Relaxed structures from a DFT study of cyclo[C(CH2CH3)CH2CH2CH2CH] adsorbed on Al/Co-terminated CoAl(110)

They can include metastable forms and reference structures, such as a clean host or a free molecule. Learned potentials proposed many of the starting structures, and made any amorphous part.

A slab (Al32C7Co32H12), relaxed in rev-vdW-DF2 with the first 32 atoms held:
83
Lattice="9.8332 0 0 -3.2777 9.2708 0 0 0 25" pbc="T T F"
Al 0 0 6
Co 2.458 0 6
Al 4.917 0 6
Co 7.375 0 6
Co -0.819 2.318 6
Al 1.639 2.318 6
Co 4.097 2.318 6
Al 6.555 2.318 6
Al -1.639 4.635 6
Co 0.819 4.635 6
Al 3.278 4.635 6
Co 5.736 4.635 6
Co -2.458 6.953 6
Al 0 6.953 6
Co 2.458 6.953 6
Al 4.917 6.953 6
Co 0.819 1.159 8.007
Al 3.278 1.159 8.007
Co 5.736 1.159 8.007
Al 8.194 1.159 8.007
Al 0 3.477 8.007
Co 2.458 3.477 8.007
Al 4.917 3.477 8.007
Co 7.375 3.477 8.007
Co -0.819 5.794 8.007
Al 1.639 5.794 8.007
Co 4.097 5.794 8.007
Al 6.555 5.794 8.007
Al -1.639 8.112 8.007
Co 0.819 8.112 8.007
Al 3.278 8.112 8.007
Co 5.736 8.112 8.007
Al 0.001 0.007 10.042
Co 2.438 0.01 10.009
Al 4.918 0 9.993
Co -0.806 2.313 10.005
Co 4.085 2.32 9.992
Al 6.539 2.326 10.008
Al -1.639 4.64 9.99
Co 0.826 4.625 9.994
Al 3.276 4.635 10.013
Co 5.728 4.644 9.989
Al 0.015 6.944 10.011
Co 2.469 6.951 9.995
Co 7.366 6.966 10.005
Co 4.11 9.259 10
Al 1.631 2.308 10.075
Al 4.92 6.958 10.054
Co 5.704 1.137 11.922
Co 7.387 3.516 11.907
Co -0.833 5.759 11.917
Co 0.849 8.142 11.915
Al 8.107 1.216 12.014
Co 2.487 3.514 11.966
Co 4.073 5.762 11.957
Al -1.564 8.068 12.041
Al 3.268 1.179 12.088
Al 0.025 3.462 12.107
Al 4.942 3.461 12.146
Al 1.614 5.815 12.146
Al 6.536 5.795 12.097
Al 3.289 8.102 12.129
Co 5.778 8.185 12.071
Co 0.75 1.076 12.227
H 5.898 8.434 13.79
C -2.887 8.962 13.758
C 0.299 1.082 14.25
H 7.932 1.224 14.299
H -1.38 7.348 14.32
H -1.222 3.629 14.441
H 3.184 0.126 14.485
C -1.904 8.235 14.725
C 8.818 1.504 14.906
H 2.07 2.238 14.913
C 2.335 0.057 15.19
C 1.493 1.344 15.192
C 8.688 2.965 15.32
H -2.523 7.863 15.564
H 8.733 0.873 15.817
H 7.774 3.116 15.914
H -0.285 3.299 15.919
H 1.1 1.524 16.209
H -0.509 9.107 16.176

A slab (Al32C7Co32H12), relaxed in rev-vdW-DF2 with the first 32 atoms held:
83
Lattice="9.8332 0 0 -3.2777 9.2708 0 0 0 25" pbc="T T F"
Al 0 0 6
Co 2.458 0 6
Al 4.917 0 6
Co 7.375 0 6
Co -0.819 2.318 6
Al 1.639 2.318 6
Co 4.097 2.318 6
Al 6.555 2.318 6
Al -1.639 4.635 6
Co 0.819 4.635 6
Al 3.278 4.635 6
Co 5.736 4.635 6
Co -2.458 6.953 6
Al 0 6.953 6
Co 2.458 6.953 6
Al 4.917 6.953 6
Co 0.819 1.159 8.007
Al 3.278 1.159 8.007
Co 5.736 1.159 8.007
Al 8.194 1.159 8.007
Al 0 3.477 8.007
Co 2.458 3.477 8.007
Al 4.917 3.477 8.007
Co 7.375 3.477 8.007
Co -0.819 5.794 8.007
Al 1.639 5.794 8.007
Co 4.097 5.794 8.007
Al 6.555 5.794 8.007
Al -1.639 8.112 8.007
Co 0.819 8.112 8.007
Al 3.278 8.112 8.007
Co 5.736 8.112 8.007
Co 2.443 0.016 10.008
Co -0.812 2.305 10.003
Al 1.634 2.315 10.039
Co 4.083 2.322 10.008
Al 6.55 2.315 9.992
Co 0.836 4.63 9.996
Co 5.724 4.639 9.99
Al 8.179 4.647 10.007
Co 2.463 6.943 9.995
Al 0.001 6.954 9.992
Al 4.915 6.954 10.013
Co 7.369 6.963 9.99
Al 1.654 9.262 10.015
Co 4.11 9.269 9.995
Al 0.007 0.01 10.073
Al 3.274 4.629 10.058
Co 5.767 1.191 11.927
Co 7.337 3.449 11.908
Co -0.806 5.833 11.917
Co 0.802 8.071 11.917
Al 3.347 1.1 12.048
Al -0.08 3.538 11.992
Co 4.12 5.829 11.959
Co 5.711 8.072 11.963
Al 8.213 1.142 12.121
Co 2.398 3.406 12.076
Al 4.906 3.496 12.111
Al 1.653 5.783 12.133
Al 6.58 5.775 12.142
Al -1.658 8.113 12.085
Al 3.25 8.131 12.145
Co 0.878 1.243 12.204
C 2.016 2.053 13.77
H 2.171 3.215 13.798
H -0.539 3.53 14.111
C 0.667 1.666 14.219
H 4.021 1.135 14.334
H -0.742 8.523 14.528
C 3.014 1.354 14.739
C -0.269 2.715 14.815
H -3.108 8.866 14.789
H 8.592 2.241 15.045
C 0.788 0.437 15.14
C 2.286 0.09 15.205
H 3.174 2.058 15.575
H 1.22 3.963 15.81
H 0.414 0.7 16.145
C 0.307 3.401 16.061
H -0.673 9.051 16.211
H -0.422 4.117 16.467
H 0.556 2.685 16.858

A slab (Al32C7Co32H12), relaxed in rev-vdW-DF2 with the first 32 atoms held:
83
Lattice="9.8332 0 0 -3.2777 9.2708 0 0 0 25" pbc="T T F"
Al 0 0 6
Co 2.458 0 6
Al 4.917 0 6
Co 7.375 0 6
Co -0.819 2.318 6
Al 1.639 2.318 6
Co 4.097 2.318 6
Al 6.555 2.318 6
Al -1.639 4.635 6
Co 0.819 4.635 6
Al 3.278 4.635 6
Co 5.736 4.635 6
Co -2.458 6.953 6
Al 0 6.953 6
Co 2.458 6.953 6
Al 4.917 6.953 6
Co 0.819 1.159 8.007
Al 3.278 1.159 8.007
Co 5.736 1.159 8.007
Al 8.194 1.159 8.007
Al 0 3.477 8.007
Co 2.458 3.477 8.007
Al 4.917 3.477 8.007
Co 7.375 3.477 8.007
Co -0.819 5.794 8.007
Al 1.639 5.794 8.007
Co 4.097 5.794 8.007
Al 6.555 5.794 8.007
Al -1.639 8.112 8.007
Co 0.819 8.112 8.007
Al 3.278 8.112 8.007
Co 5.736 8.112 8.007
Co 2.447 0.016 10.001
Al 4.92 0.001 10.006
Co -0.811 2.302 10.006
Co 4.081 2.319 10
Al 6.542 2.322 10.01
Co 0.828 4.627 9.993
Al 3.276 4.632 10.018
Co 5.729 4.64 9.98
Al 8.193 4.636 9.997
Al 0.012 6.949 10.007
Co 2.468 6.952 9.987
Al 4.92 6.957 10.035
Co 7.365 6.964 9.996
Co 4.116 9.262 10.013
Al 0.006 0.006 10.058
Al 1.627 2.305 10.068
Co 5.718 1.147 11.935
Co 7.383 3.493 11.919
Co -0.824 5.781 11.924
Co 4.089 5.784 11.939
Co 0.835 8.128 11.927
Co 2.467 3.486 11.982
Al -1.571 8.077 12.017
Al 3.277 1.147 12.121
Al 8.138 1.21 12.066
Al -0.014 3.492 12.059
Al 4.944 3.466 12.106
Al 1.624 5.82 12.107
Al 6.562 5.766 12.064
Al 3.259 8.114 12.107
Co 5.755 8.121 12.052
Co 0.788 1.119 12.231
H 5.755 7.617 13.742
C 9.5 0.618 13.934
H 2.58 3.594 14.005
H 8.622 1.242 14.204
C 0.946 1.198 14.307
H -1.835 7.339 14.408
C 6.108 8.46 14.453
H 0.152 3.209 14.558
H -0.499 9.264 14.714
C 0.932 2.556 14.994
C 2.257 3.293 15.036
C -2.342 8.1 15.032
C 1.749 0.141 15.083
H 5.305 8.416 15.208
H 3.07 2.672 15.444
H 2.192 4.225 15.618
H 0.605 2.371 16.041
H -2.439 7.641 16.026
H 1.844 0.491 16.128

A slab (Al32C7Co32H12), relaxed in rev-vdW-DF2 with the first 32 atoms held:
83
Lattice="9.8332 0 0 -3.2777 9.2708 0 0 0 25" pbc="T T F"
Al 0 0 6
Co 2.458 0 6
Al 4.917 0 6
Co 7.375 0 6
Co -0.819 2.318 6
Al 1.639 2.318 6
Co 4.097 2.318 6
Al 6.555 2.318 6
Al -1.639 4.635 6
Co 0.819 4.635 6
Al 3.278 4.635 6
Co 5.736 4.635 6
Co -2.458 6.953 6
Al 0 6.953 6
Co 2.458 6.953 6
Al 4.917 6.953 6
Co 0.819 1.159 8.007
Al 3.278 1.159 8.007
Co 5.736 1.159 8.007
Al 8.194 1.159 8.007
Al 0 3.477 8.007
Co 2.458 3.477 8.007
Al 4.917 3.477 8.007
Co 7.375 3.477 8.007
Co -0.819 5.794 8.007
Al 1.639 5.794 8.007
Co 4.097 5.794 8.007
Al 6.555 5.794 8.007
Al -1.639 8.112 8.007
Co 0.819 8.112 8.007
Al 3.278 8.112 8.007
Co 5.736 8.112 8.007
Co 7.357 0.013 10.01
Al 1.633 2.317 10.008
Co 4.112 2.307 10.012
Co 9.006 2.317 9.995
Al -1.637 4.638 10.014
Co 0.816 4.637 9.983
Al 3.275 4.642 10.005
Co 5.742 4.634 9.99
Co -2.456 6.949 9.99
Al -0.002 6.949 10.022
Al 4.921 6.949 10.01
Co 2.453 6.96 9.993
Al -3.271 9.267 10.009
Co -0.809 9.266 9.999
Al 4.922 0.009 10.062
Al 6.547 2.31 10.063
Co 0.823 1.153 11.938
Co 2.456 3.483 11.912
Co -0.824 5.781 11.947
Co 4.095 5.795 11.937
Co 5.744 8.106 11.924
Co 7.397 3.509 11.95
Co 0.818 8.082 11.968
Al 8.211 1.133 12.069
Al 3.266 1.179 12.076
Al 0.022 3.475 12.118
Al 4.905 3.507 12.057
Al 1.64 5.772 12.117
Al 6.552 5.805 12.148
Al -1.648 8.102 12.123
Al 3.304 8.097 12.064
Co 5.727 1.166 12.214
H 1.086 8.113 13.954
C 4.944 1.632 14.12
H 7.423 2.889 14.155
C 6.262 1.065 14.264
H 4.835 2.71 14.321
H 2.906 0.753 14.541
H 3.483 8.176 14.584
H 8.366 1.482 14.677
C 7.377 1.97 14.783
C 3.95 0.762 14.901
C 1.334 8.659 14.911
C 2.83 8.981 14.973
H 0.983 7.995 15.715
H 3.916 1.171 15.931
H 3.123 9.108 16.032
C 7.188 2.413 16.241
H 6.219 2.919 16.374
H 7.98 3.122 16.52
H 7.234 1.569 16.944

A slab (Al32C7Co32H12), relaxed in rev-vdW-DF2 with the first 32 atoms held:
83
Lattice="9.8332 0 0 -3.2777 9.2708 0 0 0 25" pbc="T T F"
Al 0 0 6
Co 2.458 0 6
Al 4.917 0 6
Co 7.375 0 6
Co -0.819 2.318 6
Al 1.639 2.318 6
Co 4.097 2.318 6
Al 6.555 2.318 6
Al -1.639 4.635 6
Co 0.819 4.635 6
Al 3.278 4.635 6
Co 5.736 4.635 6
Co -2.458 6.953 6
Al 0 6.953 6
Co 2.458 6.953 6
Al 4.917 6.953 6
Co 0.819 1.159 8.007
Al 3.278 1.159 8.007
Co 5.736 1.159 8.007
Al 8.194 1.159 8.007
Al 0 3.477 8.007
Co 2.458 3.477 8.007
Al 4.917 3.477 8.007
Co 7.375 3.477 8.007
Co -0.819 5.794 8.007
Al 1.639 5.794 8.007
Co 4.097 5.794 8.007
Al 6.555 5.794 8.007
Al -1.639 8.112 8.007
Co 0.819 8.112 8.007
Al 3.278 8.112 8.007
Co 5.736 8.112 8.007
Al 4.918 0.003 10.013
Co 7.37 0.001 9.99
Al 9.827 0.005 10.009
Al 1.641 2.312 10.008
Co 4.1 2.315 9.983
Al 6.552 2.314 10.022
Co 9.005 2.326 9.999
Co 0.804 4.647 10.013
Al 3.285 4.635 10.005
Co 5.745 4.632 9.994
Co -2.44 6.94 10.01
Co 2.455 6.958 9.99
Al 4.911 6.955 10.011
Co -0.818 9.264 9.994
Al -1.632 4.644 10.062
Al -0.005 6.943 10.064
Co 5.724 1.149 11.946
Co 0.812 1.161 11.937
Co 2.465 3.478 11.912
Co 4.097 5.792 11.937
Co 0.843 8.146 11.948
Co 5.728 8.118 11.923
Co 7.349 3.464 11.968
Al 8.188 1.145 12.121
Al 3.268 1.179 12.119
Al 0.024 3.473 12.073
Al 4.896 3.47 12.117
Al 1.669 5.795 12.061
Al 6.532 5.814 12.065
Al -1.667 8.121 12.068
Al 3.289 8.111 12.149
Co -0.812 5.789 12.217
H 7.31 3.696 13.943
C -0.112 5.22 14.126
H 0.203 7.971 14.181
H 0.934 5.497 14.332
C -1.107 6.253 14.268
H -0.221 3 14.533
H 6.526 5.959 14.581
H -1.454 8.374 14.66
C -0.659 7.615 14.791
C -0.581 3.979 14.897
C 7.733 4.116 14.903
C 7.509 5.628 14.97
H 7.232 3.55 15.702
H -0.191 4.083 15.929
H 7.522 5.943 16.03
C -0.217 7.601 16.261
H 0.575 6.855 16.427
H 0.184 8.586 16.538
H -1.048 7.377 16.945
